Relaxed point defects in CsAsO2 (Pbcm)

Each is one defect in a periodic cell, named by the atoms that it adds and removes. Nearby atoms may have rearranged, and its site needn't be the most stable one. Unless it was free, the lattice is the bulk crystal's, which may come from another functional.

Ge in place of one As atom (As11Cs12GeO24, charge +1), loosely relaxed in r2SCAN:
48
Lattice="-7.7986 0 5.6004 0 8.3216 5.6004 -7.7986 8.3216 -5.6004" pbc="T T T"
Cs -4.984 4.954 -1.386
O -5.817 7.985 -1.355
Cs -10.674 9.181 -1.419
O -9.846 12.316 -1.4
As -6.698 9.408 -1.245
O -13.587 10.284 -0.066
O -9.972 6.325 0.001
O -5.723 10.27 0.038
As -6.592 2.905 1.345
O -1.965 0.317 1.406
Cs -2.672 3.391 1.394
O -5.623 4.29 1.441
As -9.066 7.18 1.4
Cs -12.849 7.376 1.419
Cs -4.958 7.418 1.421
O -9.947 8.634 1.398
Ge -13.963 11.162 1.389
As -6.535 11.225 1.446
Cs -10.227 11.636 1.4
O -5.611 12.639 1.365
As -8.98 15.453 1.404
O -5.767 1.923 2.74
O -9.94 6.32 2.807
O -2.114 6.306 2.804
O -13.601 10.275 2.84
O -5.651 10.37 2.817
O -9.925 14.635 2.796
As -6.716 1.073 4.044
O -9.768 4.012 4.223
Cs -5.047 4.992 4.21
As -8.966 5.507 4.197
As -1.207 5.472 4.2
O -5.712 8.052 4.187
Cs -10.626 9.189 4.233
Cs -2.804 9.22 4.208
As -6.596 9.497 4.183
O -9.889 12.339 4.204
Cs -12.851 13.298 4.174
As -9.031 13.805 4.222
O -13.614 16.302 4.153
O -9.885 6.327 5.608
O -2.12 6.302 5.616
O -5.695 10.366 5.573
Cs -4.967 7.457 6.943
O -6.258 4.517 6.989
As -8.979 7.165 7.017
O -9.831 8.632 7.024
Cs -10.462 11.681 7.02
